Relaxed structures: P63mc BeO(10-10) on I-4 BAsO4(100)

5 cells of BeO(10-10) on 2 of BAsO4(100), with [0001] along [010]; the film is strained by +1.9% and +1.2% in the plane and −0.6% along its normal. The learned potential PET-MAD placed the film on the substrate, for up to three pairs of terminations. DFT then relaxed up to 6 Å on each side of the interface, with the rest of the substrate held and the rest of the film rigid, and the same atoms of each slab alone.

The interface (18 As, 18 B, 70 Be and 142 O atoms), relaxed in r2SCAN+rVV10:
248
Lattice="4.4472 0 0 0 13.6092 0 0 0 50.4" pbc="T T F"
O 2.957 4.058 6.83
O 2.957 10.863 6.83
O 0.923 5.933 7.521
O 0.923 12.737 7.521
As 2.28 4.945 7.968
As 2.28 11.75 7.968
B 0.138 6.535 8.465
B 0.138 13.34 8.465
O 3.295 6.198 8.714
O 3.295 13.002 8.714
O 0.7 0.785 9.173
O 0.7 7.59 9.173
O 1.547 4.258 9.369
O 1.547 11.063 9.369
O 3.2 2.603 9.65
O 3.2 9.407 9.65
As 4.418 1.728 10.401
B 2.213 3.441 10.352
As 4.418 8.532 10.401
B 2.213 10.245 10.352
O 1.208 2.638 11.084
O 1.208 9.442 11.084
O 2.947 4.206 11.377
O 2.947 11.011 11.377
O 3.715 0.8 11.618
O 3.715 7.605 11.618
O 0.993 6.006 11.884
O 0.993 12.811 11.884
B 0 0 12.611
As 2.224 5.103 12.611
B 0 6.805 12.611
As 2.224 11.908 12.611
O 3.455 6.006 13.345
O 3.455 12.811 13.345
O 0.734 0.798 13.603
O 0.734 7.603 13.603
O 1.49 4.2 13.842
O 1.49 11.005 13.842
O 3.216 2.604 14.101
O 3.216 9.409 14.101
As 0 1.701 14.834
B 2.224 3.402 14.834
As 0 8.506 14.834
B 2.224 10.207 14.834
O 1.232 2.604 15.568
O 1.232 9.409 15.568
O 2.957 4.2 15.826
O 2.957 11.005 15.826
O 3.714 0.798 16.066
O 3.714 7.603 16.066
O 0.992 6.006 16.324
O 0.992 12.811 16.324
B 0 0 17.058
As 2.224 5.103 17.058
B 0 6.805 17.058
As 2.224 11.908 17.058
O 3.455 6.006 17.792
O 3.455 12.811 17.792
O 0.734 0.798 18.05
O 0.734 7.603 18.05
O 1.49 4.2 18.29
O 1.49 11.005 18.29
O 3.216 2.604 18.548
O 3.216 9.409 18.548
As 0 1.701 19.282
B 2.224 3.402 19.282
As 0 8.506 19.282
B 2.224 10.207 19.282
O 1.232 2.604 20.015
O 1.232 9.409 20.015
O 2.957 4.2 20.274
O 2.957 11.005 20.274
O 3.714 0.798 20.513
O 3.714 7.603 20.513
O 0.992 6.006 20.772
O 0.992 12.811 20.772
B 0.001 0.004 21.503
As 2.218 5.095 21.509
B 4.444 6.799 21.492
As 2.227 11.918 21.493
O 3.452 6.002 22.227
O 3.455 12.815 22.225
O 0.73 0.809 22.5
O 0.737 7.607 22.465
O 1.505 4.194 22.746
O 1.491 11.041 22.727
O 3.228 9.457 22.933
O 3.216 2.595 23.106
As 0.026 8.578 23.639
B 2.239 10.242 23.718
As 0.031 1.695 23.754
B 2.214 3.434 23.812
O 1.25 9.417 24.409
O 1.214 2.612 24.508
O 2.949 10.998 24.703
O 2.872 4.259 24.789
O 3.751 7.67 24.879
O 3.833 0.689 24.971
O 1.257 6.39 25.299
O 1.338 13.022 25.454
B 4.399 6.664 25.579
B 0.015 13.263 25.663
As 2.231 5.152 26.111
As 2.298 11.696 26.134
O 3.66 5.994 26.495
O 3.729 12.533 26.54
O 1.495 10.774 27.183
O 1.428 4.467 27.325
O 3.394 2.343 29.038
O 3.406 7.787 29.008
Be 1.889 10.534 29.043
O 3.432 10.527 29.037
Be 1.867 5.008 29.094
O 3.407 5.053 29.074
O 3.385 13.241 29.079
Be 1.901 2.352 29.281
Be 1.913 7.789 29.26
Be 1.903 13.238 29.34
Be 3.98 9.161 29.636
O 1.203 0.991 29.721
Be 3.958 0.995 29.682
Be 3.966 3.705 29.686
O 1.218 6.417 29.664
Be 3.969 6.417 29.654
O 1.227 9.159 29.664
O 1.218 11.879 29.724
Be 3.976 11.864 29.686
O 1.208 3.683 29.763
O 3.43 0.988 31.326
Be 1.774 3.718 31.338
O 3.431 3.702 31.33
Be 1.78 6.416 31.308
O 3.436 6.432 31.309
O 3.439 9.148 31.301
Be 1.782 9.163 31.301
Be 1.779 11.849 31.328
O 3.436 11.869 31.325
Be 1.776 0.992 31.366
O 1.221 7.791 32.034
Be 3.979 7.79 32.045
O 1.212 2.345 32.068
Be 3.974 2.351 32.065
O 1.213 5.074 32.057
Be 3.974 5.072 32.052
O 1.216 10.504 32.054
Be 3.977 10.502 32.051
O 1.216 13.23 32.055
Be 3.975 13.228 32.06
Be 1.765 2.346 33.611
O 3.44 2.344 33.616
Be 1.765 5.068 33.611
O 3.44 5.066 33.616
Be 1.765 7.79 33.611
O 3.44 7.788 33.616
Be 1.765 10.512 33.611
O 3.44 10.509 33.616
Be 1.765 13.234 33.611
O 3.44 13.231 33.616
O 1.216 0.984 34.377
Be 3.989 0.985 34.382
O 1.216 3.705 34.377
Be 3.989 3.707 34.382
O 1.216 6.427 34.377
Be 3.989 6.429 34.382
O 1.216 9.149 34.377
Be 3.989 9.151 34.382
O 1.216 11.871 34.377
Be 3.989 11.872 34.382
Be 1.765 0.986 35.926
O 3.44 0.983 35.931
Be 1.765 3.707 35.926
O 3.44 3.705 35.931
Be 1.765 6.429 35.926
O 3.44 6.426 35.931
O 3.44 9.148 35.931
Be 1.765 9.151 35.926
Be 1.765 11.873 35.926
O 3.44 11.87 35.931
O 1.216 2.344 36.692
Be 3.989 2.346 36.697
O 1.216 5.066 36.692
Be 3.989 5.068 36.697
O 1.216 7.788 36.692
Be 3.989 7.79 36.697
O 1.216 10.51 36.692
Be 3.989 10.511 36.697
O 1.216 13.232 36.692
Be 3.989 13.233 36.697
Be 1.765 2.346 38.242
O 3.44 2.344 38.247
Be 1.765 5.068 38.242
O 3.44 5.066 38.247
Be 1.765 7.79 38.242
O 3.44 7.788 38.247
Be 1.765 10.512 38.242
O 3.44 10.509 38.247
Be 1.765 13.234 38.242
O 3.44 13.231 38.247
O 1.216 0.984 39.007
Be 3.989 0.985 39.012
O 1.216 3.705 39.007
Be 3.989 3.707 39.012
O 1.216 6.427 39.007
Be 3.989 6.429 39.012
O 1.216 9.149 39.007
Be 3.989 9.151 39.012
O 1.216 11.871 39.007
Be 3.989 11.872 39.012
Be 1.751 0.985 40.565
O 3.435 0.984 40.567
Be 1.751 3.707 40.565
O 3.435 3.706 40.567
Be 1.751 6.428 40.565
O 3.435 6.428 40.567
O 3.435 9.15 40.567
Be 1.751 9.15 40.565
Be 1.751 11.872 40.565
O 3.435 11.871 40.567
O 1.207 2.346 41.301
Be 4.002 2.346 41.279
O 1.207 5.068 41.301
Be 4.002 5.068 41.279
O 1.207 7.789 41.301
Be 4.002 7.789 41.279
O 1.207 10.511 41.301
Be 4.002 10.511 41.279
O 1.207 13.233 41.301
Be 4.002 13.233 41.279
O 3.433 2.346 42.909
O 3.433 5.068 42.909
O 3.433 7.79 42.909
O 3.433 10.511 42.909
O 3.433 13.233 42.909
Be 1.743 2.346 42.958
Be 1.743 5.068 42.958
Be 1.743 7.79 42.958
Be 1.743 10.512 42.958
Be 1.743 13.233 42.958
Be 4.13 0.985 43.359
Be 4.13 3.707 43.359
Be 4.13 6.429 43.359
Be 4.13 9.151 43.359
Be 4.13 11.873 43.359
O 1.177 0.985 43.567
O 1.177 3.707 43.567
O 1.177 6.428 43.567
O 1.177 9.15 43.567
O 1.177 11.872 43.567

The strained slab of P63mc BeO(10-10) alone (70 Be and 70 O atoms), relaxed in r2SCAN+rVV10:
140
Lattice="4.4472 0 0 0 13.6092 0 0 0 28" pbc="T T F"
O 3.428 2.371 6.735
O 3.427 5.093 6.735
O 3.427 7.815 6.735
O 3.427 10.537 6.735
O 3.427 13.258 6.735
Be 1.936 2.372 6.935
Be 1.935 5.093 6.935
Be 1.935 7.815 6.935
Be 1.935 10.537 6.935
Be 1.935 13.259 6.935
Be 3.994 1.01 7.337
Be 3.994 3.732 7.337
Be 3.994 6.454 7.337
Be 3.994 9.176 7.337
Be 3.994 11.898 7.337
O 1.241 1.01 7.389
O 1.241 3.732 7.389
O 1.241 6.454 7.389
O 1.241 9.176 7.39
O 1.241 11.898 7.389
Be 1.804 1.01 9.023
O 3.458 1.01 9.007
Be 1.804 3.732 9.023
O 3.457 3.732 9.007
Be 1.804 6.454 9.023
O 3.458 6.454 9.007
Be 1.805 9.176 9.023
O 3.458 9.175 9.007
Be 1.804 11.898 9.023
O 3.457 11.898 9.007
O 1.239 2.371 9.74
Be 3.997 2.371 9.74
O 1.239 5.093 9.74
Be 3.997 5.093 9.74
O 1.24 7.815 9.74
Be 3.998 7.815 9.741
O 1.239 10.537 9.74
Be 3.998 10.537 9.741
O 1.239 13.259 9.74
Be 3.998 13.258 9.741
Be 1.789 2.372 11.299
O 3.464 2.37 11.304
Be 1.789 5.094 11.299
O 3.464 5.092 11.304
Be 1.789 7.816 11.299
O 3.464 7.814 11.304
Be 1.789 10.538 11.299
O 3.464 10.535 11.304
Be 1.789 13.26 11.299
O 3.464 13.257 11.304
O 1.24 1.01 12.064
Be 4.013 1.011 12.069
O 1.24 3.731 12.064
Be 4.013 3.733 12.069
O 1.24 6.453 12.064
Be 4.013 6.455 12.069
O 1.24 9.175 12.064
Be 4.013 9.177 12.069
O 1.24 11.897 12.064
Be 4.013 11.898 12.069
Be 1.789 1.012 13.614
O 3.464 1.009 13.619
Be 1.789 3.733 13.614
O 3.464 3.731 13.619
Be 1.789 6.455 13.614
O 3.464 6.452 13.619
Be 1.789 9.177 13.614
O 3.464 9.174 13.619
Be 1.789 11.899 13.614
O 3.464 11.896 13.619
O 1.24 2.37 14.379
Be 4.013 2.372 14.384
O 1.24 5.092 14.379
Be 4.013 5.094 14.384
O 1.24 7.814 14.379
Be 4.013 7.816 14.384
O 1.24 10.536 14.379
Be 4.013 10.538 14.384
O 1.24 13.258 14.379
Be 4.013 13.259 14.384
Be 1.789 2.372 15.929
O 3.464 2.37 15.934
Be 1.789 5.094 15.929
O 3.464 5.092 15.934
Be 1.789 7.816 15.929
O 3.464 7.814 15.934
Be 1.789 10.538 15.929
O 3.464 10.535 15.934
Be 1.789 13.26 15.929
O 3.464 13.257 15.934
O 1.24 1.01 16.695
Be 4.013 1.011 16.699
O 1.24 3.731 16.695
Be 4.013 3.733 16.699
O 1.24 6.453 16.695
Be 4.013 6.455 16.699
O 1.24 9.175 16.695
Be 4.013 9.177 16.699
O 1.24 11.897 16.695
Be 4.013 11.898 16.699
Be 1.775 1.011 18.253
O 3.459 1.01 18.254
Be 1.775 3.733 18.253
O 3.459 3.732 18.254
Be 1.775 6.455 18.253
O 3.459 6.454 18.254
Be 1.775 9.176 18.253
O 3.459 9.176 18.254
Be 1.775 11.898 18.253
O 3.459 11.898 18.254
O 1.232 2.372 18.988
Be 4.027 2.372 18.966
O 1.232 5.093 18.988
Be 4.027 5.093 18.966
O 1.232 7.815 18.988
Be 4.027 7.815 18.966
O 1.232 10.537 18.988
Be 4.027 10.537 18.966
O 1.232 13.259 18.988
Be 4.027 13.259 18.966
Be 1.767 2.372 20.645
O 3.458 2.372 20.597
Be 1.767 5.094 20.645
O 3.458 5.094 20.597
Be 1.767 7.816 20.645
O 3.458 7.816 20.597
Be 1.767 10.538 20.645
O 3.458 10.537 20.597
Be 1.767 13.259 20.645
O 3.458 13.259 20.597
Be 4.154 1.011 21.046
Be 4.154 3.733 21.046
Be 4.154 6.455 21.046
Be 4.154 9.177 21.046
Be 4.154 11.899 21.046
O 1.201 1.011 21.254
O 1.201 3.733 21.254
O 1.201 6.454 21.254
O 1.201 9.176 21.254
O 1.201 11.898 21.254
